Relaxed point defects in Cs3Zn3BiP2 (Cmcm)

Each is one defect in a periodic cell, named by the atoms that it adds and removes. Nearby atoms may have rearranged, and its site needn't be the most stable one. Unless it was free, the lattice is the bulk crystal's, which may come from another functional.

One P vacancy (Bi6Cs18P11Zn18, charge +3), relaxed in r2SCAN:
53
Lattice="0 0 11.9814 -12.8467 0 0 -6.4234 -11.1309 0" pbc="T T T"
Zn -17.57 -10.407 2.996
Zn -8.701 -10.057 2.996
Zn -12.206 -9.98 2.984
P -10.492 -8.588 2.984
Bi -6.445 -8.523 3.006
Zn -10.382 -6.299 2.995
Zn -6.446 -5.831 2.997
Zn -15.216 -5.546 2.994
Bi -12.731 -4.976 2.995
P -8.545 -4.937 3.002
P -4.432 -4.755 2.99
Zn -8.863 -2.678 2.99
Zn -4.094 -2.45 2.999
Zn -12.968 -2.263 2.988
P -10.797 -1.457 2.96
Bi -6.548 -1.282 3.001
P -2.154 -1.215 3.004
Cs -6.499 -11.122 6.142
Cs -17.025 -7.373 6.079
Cs -12.782 -7.431 6.094
Cs -8.626 -7.428 6.111
Cs -10.625 -3.741 6.104
Cs -6.435 -3.687 6.105
Cs -2.214 -3.666 6.134
Cs -4.175 -0.052 6.136
Cs -8.714 -0.046 6.091
P -17.131 -9.907 8.981
Bi -12.855 -9.92 8.984
P -8.55 -9.901 8.991
Zn -6.41 -8.929 8.987
Zn -10.467 -8.553 8.988
Zn -15.21 -8.541 8.988
P -14.97 -6.191 8.996
P -10.705 -6.211 8.982
Bi -6.399 -6.204 8.986
Zn -12.834 -5.23 8.99
Zn -8.779 -4.835 8.979
Zn -4.038 -4.829 8.99
Bi -12.824 -2.5 8.987
P -8.556 -2.478 8.983
P -4.281 -2.493 8.982
Zn -6.415 -1.517 8.981
Zn -10.472 -1.116 8.982
Zn -2.344 -1.131 8.987
Cs -6.497 -11.113 11.832
Cs -2.212 -3.655 11.841
Cs -4.175 -0.052 11.834
Cs -17.028 -7.372 11.898
Cs -12.783 -7.432 11.876
Cs -8.621 -7.423 11.864
Cs -10.624 -3.748 11.86
Cs -6.437 -3.682 11.868
Cs -8.708 -0.048 11.88

One P vacancy (Bi6Cs18P11Zn18, charge +1), relaxed in r2SCAN:
53
Lattice="0 0 11.9814 -12.8467 0 0 -6.4234 -11.1309 0" pbc="T T T"
Cs -17.023 -7.41 0.001
Zn -17.1 -10.15 2.976
Zn -8.802 -10.051 2.992
Zn -12.814 -9.658 2.988
P -10.69 -8.667 2.985
Bi -6.436 -8.61 2.999
Zn -10.438 -6.345 2.988
Zn -15.172 -6.029 3.004
Zn -6.454 -5.887 2.995
Bi -12.772 -4.916 2.984
P -8.571 -4.95 2.999
P -4.344 -4.914 2.996
Zn -8.778 -2.631 2.998
Zn -4.042 -2.589 3.004
Zn -12.873 -2.185 2.988
P -10.715 -1.312 2.986
Bi -6.433 -1.226 3.006
P -2.144 -1.232 3
Cs -6.447 -11.125 6.034
Cs -17.025 -7.41 5.993
Cs -12.824 -7.407 6.007
Cs -8.655 -7.424 6.031
Cs -10.612 -3.721 6.019
Cs -6.433 -3.708 6.025
Cs -2.222 -3.699 6.033
Cs -8.673 -0.024 6.007
Cs -4.196 -0.01 6.017
P -17.13 -9.912 8.981
Bi -12.847 -9.909 8.984
P -8.55 -9.898 8.993
Zn -6.411 -8.934 8.988
Zn -15.212 -8.539 8.987
Zn -10.466 -8.545 8.989
P -14.971 -6.188 8.994
P -10.707 -6.205 8.987
Bi -6.413 -6.202 8.991
Zn -12.835 -5.225 8.993
Zn -8.786 -4.831 8.982
Zn -4.039 -4.831 8.988
Bi -12.84 -2.49 8.987
P -8.55 -2.478 8.978
P -4.286 -2.495 8.98
Zn -6.412 -1.512 8.974
Zn -10.466 -1.119 8.978
Zn -2.366 -1.119 8.986
Cs -6.445 -11.121 11.935
Cs -8.649 -7.418 11.942
Cs -10.603 -3.713 11.949
Cs -6.429 -3.692 11.946
Cs -2.221 -3.688 11.941
Cs -12.822 -7.408 11.962
Cs -8.663 -0.026 11.962
Cs -4.201 -0.01 11.956

One P vacancy (Bi6Cs18P11Zn18, charge -1), relaxed in r2SCAN:
53
Lattice="0 0 11.9814 -12.8467 0 0 -6.4234 -11.1309 0" pbc="T T T"
Cs -10.606 -11.125 0.005
Cs -12.791 -7.379 0.039
Cs -8.653 -7.372 0
Cs -10.668 -3.771 0.016
Cs -2.22 -3.766 0.013
Cs -0.029 -0.002 0.043
Cs -15.134 -11.064 0.051
Zn -15.214 -6.264 2.616
P -10.731 -1.236 2.786
Zn -8.812 -9.995 2.969
Zn -12.803 -9.671 2.99
P -10.722 -8.612 3.039
Bi -6.437 -8.615 2.97
Zn -10.507 -6.259 3.04
Zn -6.451 -5.876 2.96
P -8.58 -4.923 2.977
P -4.329 -4.9 3.013
Zn -8.858 -2.605 2.972
Zn -4.043 -2.582 3.017
Zn -12.84 -2.207 2.991
Bi -6.46 -1.226 2.958
P -2.147 -1.2 2.995
Bi -12.862 -4.916 3.19
Zn -16.88 -10.059 3.382
Cs -16.942 -7.362 5.859
Cs -19.222 -11.099 5.97
Cs -12.873 -7.455 5.997
Cs -8.641 -7.421 5.983
Cs -10.58 -3.665 6.002
Cs -6.45 -3.726 5.972
Cs -2.243 -3.67 5.974
Cs -4.203 -0.004 5.984
Cs -8.555 -0.142 6.066
Bi -6.406 -6.214 8.933
P -17.123 -9.925 8.967
Bi -12.844 -9.909 9.036
P -8.547 -9.902 8.989
Zn -6.406 -8.949 8.972
Zn -15.218 -8.537 8.964
Zn -10.462 -8.546 8.988
P -14.972 -6.189 8.979
P -10.7 -6.209 8.952
Zn -12.833 -5.233 8.962
Zn -8.772 -4.843 8.992
Zn -4.04 -4.833 8.965
Bi -12.842 -2.495 8.992
P -4.282 -2.495 8.972
Zn -6.411 -1.517 9.019
Zn -10.465 -1.129 9.021
Zn -2.363 -1.121 8.981
P -8.548 -2.49 9.071
Cs -17.146 -7.505 11.94
Cs -6.416 -3.724 11.965

One P vacancy (Bi6Cs18P11Zn18, charge +2, atomic moments summing to 0.3 μB), relaxed in r2SCAN:
53
Lattice="0 0 11.9814 -12.8467 0 0 -6.4234 -11.1309 0" pbc="T T T"
Zn -17.377 -10.293 2.986
Zn -8.772 -10.063 2.995
Zn -12.558 -9.784 2.983
P -10.599 -8.634 2.986
Bi -6.462 -8.564 3.002
Zn -10.405 -6.332 2.993
Zn -6.451 -5.85 2.994
Zn -15.184 -5.777 3.002
Bi -12.739 -4.931 2.988
P -8.559 -4.944 3
P -4.381 -4.844 2.993
Zn -8.799 -2.652 2.994
Zn -4.058 -2.533 3
Zn -12.917 -2.208 2.986
P -10.745 -1.393 2.977
Bi -6.471 -1.257 3.004
P -2.149 -1.227 3
Cs -17.021 -7.399 6.019
Cs -12.807 -7.412 6.034
Cs -8.689 -0.033 6.032
Cs -6.476 -11.123 6.084
Cs -8.645 -7.429 6.073
Cs -10.608 -3.732 6.06
Cs -6.429 -3.7 6.062
Cs -2.217 -3.682 6.077
Cs -4.192 -0.026 6.061
P -17.129 -9.911 8.98
Bi -12.851 -9.917 8.983
P -8.55 -9.9 8.993
Zn -6.408 -8.933 8.988
Zn -15.211 -8.539 8.986
Zn -10.467 -8.549 8.987
P -14.97 -6.188 8.995
P -10.701 -6.207 8.986
Bi -6.404 -6.207 8.989
Zn -12.831 -5.228 8.991
Zn -8.776 -4.835 8.982
Zn -4.038 -4.832 8.988
Bi -12.832 -2.497 8.986
P -8.55 -2.478 8.981
P -4.282 -2.494 8.981
Zn -6.411 -1.515 8.978
Zn -10.465 -1.119 8.981
Zn -2.358 -1.124 8.986
Cs -6.474 -11.117 11.886
Cs -12.807 -7.413 11.936
Cs -8.64 -7.424 11.904
Cs -10.604 -3.73 11.906
Cs -6.428 -3.689 11.909
Cs -2.214 -3.672 11.899
Cs -8.681 -0.034 11.938
Cs -4.196 -0.026 11.911
Cs -17.02 -7.398 11.958

One Bi vacancy (Bi5Cs18P12Zn18, charge +3), relaxed in r2SCAN:
53
Lattice="0 0 11.9814 -12.8467 0 0 -6.4234 -11.1309 0" pbc="T T T"
Zn -16.322 -10.351 2.995
Zn -9.414 -10.376 3.002
Zn -12.863 -9.648 2.998
P -14.943 -8.59 2.996
P -10.767 -8.614 2.998
Zn -15.18 -6.272 2.992
Zn -10.512 -6.289 2.996
Zn -6.422 -5.213 2.978
Bi -12.838 -4.935 2.995
P -8.623 -4.916 2.998
P -4.225 -4.92 2.968
Zn -8.778 -2.58 2.996
Zn -4.096 -2.579 2.99
Zn -12.86 -2.244 2.989
P -10.733 -1.298 2.997
P -2.134 -1.294 3.006
Bi -6.432 -1.224 2.997
Cs -6.428 -11.095 6.018
Cs -12.853 -7.406 6.046
Cs -8.663 -7.43 6.049
Cs -2.227 -3.712 6.043
Cs -17.032 -7.428 6.05
Cs -10.624 -3.718 6.054
Cs -6.432 -3.638 6.162
Cs -8.604 -0.06 6.157
Cs -4.255 -0.06 6.163
P -17.136 -9.915 8.977
Bi -12.851 -9.877 8.984
P -8.547 -9.899 8.991
Zn -6.414 -8.939 8.987
Zn -15.223 -8.527 8.986
Zn -10.461 -8.538 8.99
P -14.983 -6.18 8.994
P -10.705 -6.205 8.986
Bi -6.422 -6.214 8.991
Zn -12.838 -5.232 8.988
Zn -8.79 -4.83 8.991
Zn -4.047 -4.823 8.984
Bi -12.841 -2.491 8.977
P -8.554 -2.476 8.99
P -4.278 -2.485 8.976
Zn -6.413 -1.488 8.981
Zn -10.481 -1.127 8.98
Zn -2.34 -1.128 8.979
Cs -6.425 -3.621 11.803
Cs -8.602 -0.051 11.816
Cs -4.247 -0.058 11.81
Cs -6.425 -11.104 11.947
Cs -17.032 -7.433 11.925
Cs -12.85 -7.407 11.929
Cs -8.66 -7.427 11.93
Cs -10.624 -3.713 11.919
Cs -2.221 -3.71 11.923

One Bi vacancy (Bi5Cs18P12Zn18, charge +1), relaxed in r2SCAN:
53
Lattice="0 0 11.9814 -12.8467 0 0 -6.4234 -11.1309 0" pbc="T T T"
Cs -15.105 -11.102 0.024
Cs -17.082 -7.435 0.045
Cs -6.446 -11.084 0.058
Cs -8.578 -7.458 0.051
Zn -9.124 -10.271 2.99
Zn -17.037 -9.936 3
Zn -12.849 -9.642 2.983
P -15.004 -8.7 2.994
P -10.699 -8.652 2.989
Zn -15.155 -6.378 2.981
Zn -10.481 -6.302 2.994
Zn -6.368 -5.567 3
P -8.548 -4.96 2.998
P -4.201 -4.956 2.955
Bi -12.823 -4.941 2.993
Zn -8.781 -2.598 2.998
Zn -4.068 -2.604 2.983
Zn -12.757 -2.213 3.007
P -2.099 -1.31 3.025
P -10.674 -1.188 2.997
Bi -6.404 -1.24 2.993
Cs -6.442 -11.069 5.92
Cs -8.589 -7.471 5.948
Cs -15.103 -11.113 5.967
Cs -17.083 -7.429 5.951
Cs -12.857 -7.422 6.019
Cs -10.607 -3.716 6.019
Cs -2.221 -3.735 6.01
Cs -6.437 -3.655 6.095
Cs -4.247 -0.044 6.097
P -17.135 -9.908 8.976
Bi -12.866 -9.897 8.987
P -8.56 -9.897 8.991
Zn -6.419 -8.963 8.988
Zn -15.23 -8.523 8.995
Zn -10.468 -8.532 8.992
P -14.98 -6.178 9.004
P -10.698 -6.202 8.989
Bi -6.417 -6.224 8.989
Zn -12.834 -5.221 8.987
Zn -8.775 -4.838 8.996
Zn -4.045 -4.825 8.995
Bi -12.832 -2.474 8.965
P -8.554 -2.474 8.991
P -4.283 -2.484 8.98
Zn -6.424 -1.49 8.988
Zn -10.457 -1.105 8.971
Zn -2.343 -1.124 8.967
Cs -10.61 -3.696 11.946
Cs -6.424 -3.645 11.878
Cs -4.243 -0.032 11.871
Cs -12.846 -7.416 11.954
Cs -2.197 -3.706 11.957

One Bi vacancy (Bi5Cs18P12Zn18, charge -1), loosely relaxed in r2SCAN:
53
Lattice="0 0 11.9814 -12.8467 0 0 -6.4234 -11.1309 0" pbc="T T T"
Cs -10.64 -11.116 0.039
Cs -6.46 -11.005 0.088
Cs -17.053 -7.458 0.064
Cs -8.586 -7.481 0.105
Zn -6.396 -5.907 2.708
P -2.158 -1.226 2.776
Zn -16.826 -10.061 3.005
Zn -12.864 -9.611 2.962
P -10.712 -8.663 2.972
P -15.02 -8.622 3.039
Zn -15.23 -6.272 3.033
Zn -10.475 -6.313 2.985
Bi -12.836 -4.937 2.994
P -8.552 -4.944 3.008
Zn -8.809 -2.599 3.034
Zn -4.047 -2.611 2.987
Zn -12.885 -2.204 2.956
P -10.746 -1.217 2.954
Bi -6.437 -1.22 2.997
P -4.304 -4.94 3.213
Zn -8.799 -10.054 3.261
Cs -19.233 -11.111 5.906
Cs -4.299 -7.451 5.929
Cs -8.58 -7.428 5.901
Cs -12.84 -7.428 6.003
Cs -10.661 -3.71 6.006
Cs -6.44 -3.726 5.955
Cs -2.184 -3.661 6.004
Cs -8.632 -0.016 6.016
Cs -4.227 -0.005 6.02
P -14.982 -6.181 8.931
P -17.134 -9.911 8.973
Bi -12.844 -9.907 9.016
P -8.556 -9.891 8.99
Zn -6.418 -8.952 8.968
Zn -15.223 -8.529 8.976
Zn -10.465 -8.528 9.011
P -10.696 -6.198 8.983
Bi -6.418 -6.219 9.001
Zn -12.835 -5.22 8.984
Zn -8.775 -4.835 8.96
Zn -4.052 -4.829 8.958
Bi -12.85 -2.472 9.04
P -8.556 -2.478 8.972
P -4.282 -2.49 8.979
Zn -6.418 -1.512 8.967
Zn -10.473 -1.116 8.985
Zn -2.371 -1.105 9.022
Cs -6.44 -3.683 11.944
Cs -12.862 -7.379 11.963
Cs -2.263 -3.763 11.974
Cs -10.603 -3.718 11.97
Cs -8.646 -0.007 11.958

One Bi vacancy (Bi5Cs18P12Zn18, charge +2, atomic moments summing to 0.3 μB), relaxed in r2SCAN:
53
Lattice="0 0 11.9814 -12.8467 0 0 -6.4234 -11.1309 0" pbc="T T T"
Cs -6.43 -11.085 0.019
Cs -17.064 -7.443 0
Zn -9.255 -10.31 2.997
Zn -16.658 -10.156 3.001
Zn -12.85 -9.652 2.991
P -14.96 -8.637 2.994
P -10.735 -8.627 2.993
Zn -15.176 -6.315 2.985
Zn -10.507 -6.291 2.997
Zn -6.402 -5.403 2.99
Bi -12.839 -4.933 2.994
P -8.594 -4.937 2.998
P -4.216 -4.931 2.959
Zn -8.771 -2.588 2.999
Zn -4.097 -2.583 2.989
Zn -12.821 -2.224 2.998
P -10.703 -1.257 2.998
P -2.125 -1.304 3.018
Bi -6.424 -1.228 2.996
Cs -6.431 -11.075 5.96
Cs -17.065 -7.438 5.992
Cs -12.858 -7.411 6.037
Cs -8.623 -7.449 6
Cs -10.619 -3.72 6.042
Cs -2.23 -3.723 6.034
Cs -6.434 -3.647 6.131
Cs -4.249 -0.051 6.131
Cs -8.631 -0.033 6.084
P -17.134 -9.912 8.976
Bi -12.855 -9.888 8.988
P -8.551 -9.896 8.99
Zn -6.414 -8.951 8.986
Zn -15.224 -8.526 8.99
Zn -10.463 -8.535 8.989
P -14.981 -6.18 8.999
P -10.7 -6.204 8.987
Bi -6.419 -6.223 8.989
Zn -12.836 -5.224 8.988
Zn -8.779 -4.836 8.993
Zn -4.047 -4.827 8.99
Bi -12.838 -2.477 8.973
P -8.552 -2.476 8.99
P -4.279 -2.486 8.977
Zn -6.415 -1.493 8.985
Zn -10.468 -1.118 8.977
Zn -2.344 -1.122 8.973
Cs -6.425 -3.633 11.84
Cs -4.242 -0.044 11.838
Cs -12.849 -7.411 11.934
Cs -10.62 -3.707 11.926
Cs -2.216 -3.705 11.931
Cs -8.63 -0.022 11.89
Cs -8.62 -7.443 11.979

One Cs vacancy (Bi6Cs17P12Zn18, charge -1), relaxed in r2SCAN:
53
Lattice="0 0 11.9814 -12.8467 0 0 -6.4234 -11.1309 0" pbc="T T T"
Cs -10.698 -3.567 0.007
Cs -2.159 -3.573 0.005
Bi -6.424 -1.212 2.924
Zn -16.92 -10.034 3.024
Zn -8.797 -10.029 3.022
Zn -12.86 -9.607 2.96
P -10.717 -8.66 2.958
Bi -6.427 -8.672 2.992
P -14.994 -8.643 2.99
Zn -15.222 -6.304 2.958
Zn -10.491 -6.303 2.959
Zn -6.437 -5.932 2.967
P -4.298 -4.956 2.969
Bi -12.851 -4.912 2.993
P -8.564 -4.938 2.963
Zn -8.797 -2.601 3.015
Zn -4.069 -2.603 3.02
Zn -12.859 -2.137 2.995
P -10.703 -1.249 3.114
P -2.16 -1.229 3.116
Cs -17.037 -7.405 5.974
Cs -12.848 -7.425 5.979
Cs -8.661 -7.403 5.97
Cs -10.607 -3.729 5.992
Cs -6.422 -3.706 5.985
Cs -2.233 -3.726 5.987
Cs -8.611 0.001 5.983
Cs -4.236 0 5.979
Cs 0 -0.001 5.983
P -17.109 -9.908 8.841
P -8.567 -9.88 8.847
Bi -12.847 -9.92 9.035
Zn -6.409 -8.998 8.959
Zn -15.203 -8.531 8.957
Zn -10.476 -8.532 8.958
P -14.969 -6.178 8.986
P -10.705 -6.195 9.002
Bi -6.421 -6.219 8.965
Zn -12.832 -5.2 8.962
Zn -8.78 -4.828 9.03
Zn -4.044 -4.83 9.009
Bi -12.846 -2.456 8.957
P -8.551 -2.471 9.009
P -4.273 -2.489 8.972
Zn -6.407 -1.525 9.009
Zn -10.474 -1.106 8.959
Zn -2.349 -1.093 8.961
Cs -15.276 -11.125 11.976
Cs -17.11 -7.556 11.954
Cs -8.573 -7.562 11.953
Cs -12.844 -7.404 11.966
Cs -6.427 -3.727 11.977
Cs -3.996 -0.007 11.966

One Zn vacancy (Bi6Cs18P12Zn17, charge -2), relaxed in r2SCAN:
53
Lattice="0 0 11.9814 -12.8467 0 0 -6.4234 -11.1309 0" pbc="T T T"
Cs -6.425 -11.062 0.05
Cs -10.62 -3.684 0.002
Cs -2.241 -3.69 0.008
Cs -17.008 -7.397 0.066
Cs -12.843 -7.425 0.051
Cs -8.675 -7.371 0.11
Cs -4.207 -0.051 0.056
Cs -8.633 -0.045 0.052
Cs -6.439 -4.161 0.517
Zn -17.005 -9.917 2.986
Zn -8.691 -9.92 2.987
Zn -12.845 -9.667 2.982
P -14.967 -8.646 3.002
P -10.724 -8.641 2.986
Bi -6.407 -8.396 2.995
Zn -15.182 -6.274 2.993
Zn -10.564 -6.243 2.998
P -4.21 -4.97 3.01
Bi -12.878 -4.888 2.977
P -8.695 -4.915 3.032
Zn -3.937 -2.668 2.997
Zn -8.975 -2.64 3.006
Zn -12.875 -2.141 2.977
Bi -6.444 -1.292 2.987
P -2.144 -1.153 2.998
P -10.757 -1.147 2.977
Cs -6.428 -4.108 5.53
Cs -6.421 -11.071 5.931
Cs -17.014 -7.388 5.916
Cs -12.842 -7.417 5.935
Cs -8.662 -7.363 5.876
Cs -8.639 -0.049 5.931
Cs -4.2 -0.034 5.924
Cs -10.65 -3.689 5.988
Cs -2.23 -3.699 5.984
P -17.122 -9.893 8.98
Bi -12.829 -9.942 8.978
P -8.557 -9.874 8.993
Zn -6.412 -8.919 8.981
Zn -15.178 -8.546 8.98
Zn -10.472 -8.523 8.976
P -14.971 -6.186 8.997
P -10.704 -6.186 8.981
Bi -6.418 -6.185 8.988
Zn -12.837 -5.219 8.998
Zn -8.774 -4.81 8.979
Zn -4.047 -4.823 8.988
Bi -12.846 -2.462 8.993
P -8.566 -2.471 8.983
P -4.272 -2.495 8.971
Zn -6.413 -1.598 8.977
Zn -10.464 -1.094 8.978
Zn -2.37 -1.092 8.983

One Zn vacancy (Bi6Cs18P12Zn17, charge -1, atomic moments summing to 0.6 μB), loosely relaxed in r2SCAN:
53
Lattice="0 0 11.9814 -12.8467 0 0 -6.4234 -11.1309 0" pbc="T T T"
Cs -6.426 -11.048 0.031
Cs -17.012 -7.405 0.026
Cs -12.858 -7.426 0.005
Cs -8.688 -7.401 0.038
Cs -4.208 -0.054 0.029
Cs -8.63 -0.04 0.019
Cs -6.446 -4.16 0.449
Zn -17.008 -9.915 2.989
Zn -8.655 -9.921 2.985
Zn -12.869 -9.675 2.984
P -14.979 -8.669 3.002
P -10.738 -8.71 2.987
Bi -6.417 -8.383 2.993
Zn -10.597 -6.383 2.996
Zn -15.141 -6.331 2.996
Bi -12.854 -4.859 2.989
P -8.895 -4.864 3.016
P -4.105 -4.928 3.006
Zn -3.914 -2.633 2.998
Zn -8.893 -2.549 3.003
Zn -12.849 -2.131 2.985
Bi -6.42 -1.272 2.987
P -10.747 -1.137 2.987
P -2.116 -1.15 2.994
Cs -6.435 -4.103 5.594
Cs -8.679 -7.391 5.947
Cs -4.2 -0.039 5.95
Cs -6.426 -11.052 5.954
Cs -17.016 -7.395 5.957
Cs -12.856 -7.424 5.982
Cs -10.649 -3.673 6.032
Cs -2.225 -3.695 6.025
Cs -8.636 -0.04 5.965
P -17.121 -9.892 8.98
Bi -12.831 -9.947 8.981
P -8.558 -9.873 8.991
Zn -6.411 -8.918 8.981
Zn -15.178 -8.546 8.98
Zn -10.479 -8.527 8.976
P -14.971 -6.185 8.995
P -10.705 -6.187 8.98
Bi -6.423 -6.179 8.989
Zn -12.836 -5.216 8.994
Zn -8.774 -4.811 8.978
Zn -4.049 -4.829 8.986
Bi -12.851 -2.457 8.992
P -8.565 -2.472 8.981
P -4.272 -2.5 8.969
Zn -6.412 -1.602 8.979
Zn -10.464 -1.093 8.978
Zn -2.374 -1.09 8.979
Cs -10.629 -3.67 11.94
Cs -2.238 -3.69 11.95

One interstitial P atom (Bi6Cs18P13Zn18, charge +1), relaxed in r2SCAN:
55
Lattice="0 0 11.9814 -12.8467 0 0 -6.4234 -11.1309 0" pbc="T T T"
Cs -6.498 -11.128 0.016
Cs -10.675 -3.745 0.024
Cs -15.152 -11.039 0.091
P -10.201 -8.464 2.224
Zn -8.626 -10.029 2.911
Zn -10.378 -6.217 2.878
Bi -6.531 -1.22 2.851
Zn -11.964 -9.365 3.026
P -15.273 -8.757 3.007
Bi -6.416 -8.565 3.024
Zn -15.212 -6.332 3.026
Zn -6.428 -5.854 2.994
P -4.291 -4.942 2.95
P -8.514 -4.845 2.991
Zn -8.9 -2.575 3.037
Zn -3.986 -2.609 3.025
Zn -17.14 -10.122 3.089
Bi -12.841 -5.034 3.082
Zn -12.92 -2.282 3.069
P -10.822 -1.299 3.111
P -2.146 -1.212 3.082
P -13.78 -9.966 4.053
Cs -8.76 -7.447 5.937
Cs -6.548 -11.116 6.021
Cs -17.008 -7.498 6.023
Cs -2.247 -3.74 6.039
Cs -6.448 -3.641 5.977
Cs -4.388 -0.011 6.032
Cs -10.659 -3.825 6.06
Cs -12.961 -7.36 6.188
Cs -9.063 -0.326 6.33
Bi -6.42 -6.191 8.758
P -8.606 -9.901 8.89
Zn -6.461 -8.944 8.944
P -4.323 -2.494 8.921
Bi -12.915 -9.955 9.032
Zn -10.531 -8.559 8.98
P -10.744 -6.216 9.011
Zn -12.872 -5.231 9.031
Zn -8.812 -4.844 8.992
Zn -4.062 -4.823 8.959
Bi -12.886 -2.504 9.012
Zn -6.472 -1.546 9.012
Zn -2.4 -1.122 8.957
P -17.197 -9.921 9.148
Zn -15.265 -8.563 9.064
P -15.016 -6.198 9.05
P -8.605 -2.509 9.178
Zn -10.54 -1.147 9.177
Cs -8.38 -7.278 11.719
Cs -12.894 -7.438 11.943
Cs -4.274 -7.365 11.93
Cs -6.418 -3.732 11.909
Cs -4.156 -0.075 11.857
Cs -2.226 -3.739 11.971

One interstitial P atom (Bi6Cs18P13Zn18, charge +3), relaxed in r2SCAN:
55
Lattice="0 0 11.9814 -12.8467 0 0 -6.4234 -11.1309 0" pbc="T T T"
P -2.242 -2.454 2.344
Bi -13.273 -4.467 2.788
P -10.758 -8.664 2.943
Zn -4.468 -2.96 2.882
P -10.477 -1.111 2.911
Zn -16.769 -9.944 3.002
Zn -12.862 -9.636 2.964
Bi -6.356 -8.714 2.964
P -14.905 -8.6 2.952
Zn -10.057 -6.543 2.971
Zn -15.295 -6.346 2.968
Zn -6.615 -6.001 2.963
P -4.469 -5.234 3.022
P -8.604 -4.863 2.983
Zn -8.7 -2.54 2.978
Bi -6.391 -1.209 3.034
Zn -8.798 -9.831 3.075
Zn -12.511 -1.878 3.314
P -1.758 -0.874 3.68
Cs -12.844 -7.355 5.935
Cs -17.052 -7.499 6.043
Cs -10.647 -3.776 6.001
Cs -6.491 -3.765 6.042
Cs -2.335 -3.653 6.027
Cs -10.682 -11.124 6.11
Cs -8.622 -0.029 6.074
Cs -8.62 -7.536 6.159
Cs -19.058 -10.94 6.29
P -14.981 -6.249 8.767
Zn -4.104 -4.89 8.833
P -10.702 -6.243 8.95
Zn -12.842 -5.279 8.887
Bi -12.84 -2.545 8.938
P -4.305 -2.525 8.897
Zn -6.429 -1.535 8.945
Bi -12.835 -9.917 8.993
P -8.546 -9.95 9.049
Zn -15.221 -8.568 8.96
Zn -10.477 -8.579 9.007
Bi -6.424 -6.246 8.984
Zn -8.811 -4.849 8.973
P -8.554 -2.512 8.959
Zn -10.472 -1.163 9.022
Zn -2.373 -1.162 8.957
P -17.109 -9.953 9.119
Zn -6.406 -8.979 9.094
Cs -2.379 -4.082 11.489
Cs -8.619 -7.5 11.823
Cs -17.034 -7.508 11.892
Cs -12.812 -7.368 11.936
Cs -10.635 -3.731 11.93
Cs -6.475 -3.724 11.864
Cs -4.154 -0.118 11.947
Cs -8.573 -0.014 11.907
Cs -12.872 -0.19 11.975

One interstitial P atom (Bi6Cs18P13Zn18, charge -1), loosely relaxed in r2SCAN:
55
Lattice="0 0 11.9814 -12.8467 0 0 -6.4234 -11.1309 0" pbc="T T T"
Cs -12.923 -7.373 0.009
Cs -8.602 -7.35 0.01
Cs -4.197 -0.086 0.014
P -4.315 -4.927 1.855
P -10.733 -8.633 2.95
Bi -6.428 -8.633 2.945
Bi -12.872 -4.875 2.944
P -10.726 -1.216 2.949
Zn -16.915 -9.997 2.961
Zn -8.816 -10.01 2.959
Zn -12.89 -9.585 2.968
P -15.027 -8.601 2.951
Zn -10.502 -6.265 2.955
Zn -15.342 -6.209 2.957
Zn -6.357 -5.847 2.964
P -8.559 -4.897 2.955
Zn -4.095 -2.702 2.951
Zn -8.82 -2.573 2.953
Zn -12.874 -2.154 2.971
Bi -6.459 -1.203 2.958
P -2.168 -1.226 2.976
P -4.33 -4.944 4.085
Cs -15.073 -11.106 5.934
Cs -6.417 -11.119 5.945
Cs -12.935 -7.369 5.891
Cs -8.59 -7.348 5.891
Cs -10.623 -3.693 5.939
Cs -4.199 -0.069 5.899
Cs -17.055 -7.647 6.057
Cs -14.841 -3.57 6.084
Cs -6.64 -3.546 6.068
P -17.103 -9.895 8.945
Bi -12.798 -9.875 8.943
Zn -6.397 -8.92 8.945
Zn -15.162 -8.519 8.946
Zn -10.424 -8.5 8.941
P -14.959 -6.161 8.943
P -10.687 -6.172 8.927
Bi -6.412 -6.176 8.948
Zn -12.815 -5.21 8.942
Zn -4.036 -4.805 8.947
P -4.262 -2.462 8.942
Bi -12.78 -2.444 8.943
P -8.539 -2.431 8.946
Zn -6.385 -1.469 8.936
Zn -10.431 -1.081 8.949
Zn -2.342 -1.085 8.95
P -8.532 -9.871 8.95
Zn -8.776 -4.795 8.951
Cs -17.056 -7.629 11.835
Cs -14.874 -3.6 11.805
Cs -6.636 -3.57 11.843
Cs -19.263 -11.125 11.951
Cs -15.068 -11.095 11.95
Cs -10.611 -3.693 11.954

One interstitial P atom (Bi6Cs18P13Zn18, charge -3), relaxed in r2SCAN:
55
Lattice="0 0 11.9814 -12.8467 0 0 -6.4234 -11.1309 0" pbc="T T T"
Cs -10.616 -11.124 0.007
Cs -8.641 -7.427 0.016
Cs -12.82 -0.009 0.027
Cs -12.587 -7.57 0.14
Cs -4.486 -7.535 0.134
Cs -2.219 -3.417 0.148
Zn -16.919 -10.015 3.04
Zn -8.848 -10.035 3.045
Zn -6.45 -5.896 3.044
Bi -12.85 -4.919 3.045
P -10.735 -1.23 3.046
Zn -12.888 -9.621 3.057
P -10.721 -8.67 3.058
Bi -6.518 -8.683 3.059
P -15.013 -8.644 3.072
Zn -15.235 -6.293 3.063
Zn -10.5 -6.295 3.065
P -8.577 -4.935 3.068
P -4.325 -4.935 3.063
Zn -8.851 -2.609 3.056
Zn -4.108 -2.586 3.066
Zn -12.866 -2.201 3.052
Bi -6.476 -1.221 3.056
P -2.162 -1.207 3.062
Cs -12.589 -7.56 5.968
Cs -4.497 -7.535 5.98
Cs -2.213 -3.415 5.97
Cs -10.603 -11.12 6.101
Cs -8.635 -7.427 6.103
Cs -6.301 -3.74 6.148
Cs -12.816 -0.021 6.083
Cs -15.071 -10.934 6.158
Cs -10.719 -3.819 6.181
P -14.955 -6.186 7.492
Bi -12.827 -9.887 9.034
P -17.07 -9.819 9.041
Zn -6.387 -8.924 9.044
Zn -10.45 -8.55 9.044
Zn -15.202 -8.074 9.04
Zn -13.189 -5.477 9.046
Zn -3.642 -5.029 9.042
P -4.206 -2.569 9.042
P -8.535 -2.46 9.05
Zn -6.335 -1.517 9.034
Zn -10.486 -1.062 9.043
Zn -2.315 -1.141 9.047
P -8.522 -9.907 9.052
P -10.782 -6.227 9.057
Bi -6.383 -6.181 9.053
Zn -8.807 -4.861 9.059
Bi -12.819 -2.534 9.061
P -14.946 -6.172 10.599
Cs -15.059 -10.924 11.921
Cs -10.699 -3.8 11.936
Cs -6.276 -3.724 11.94
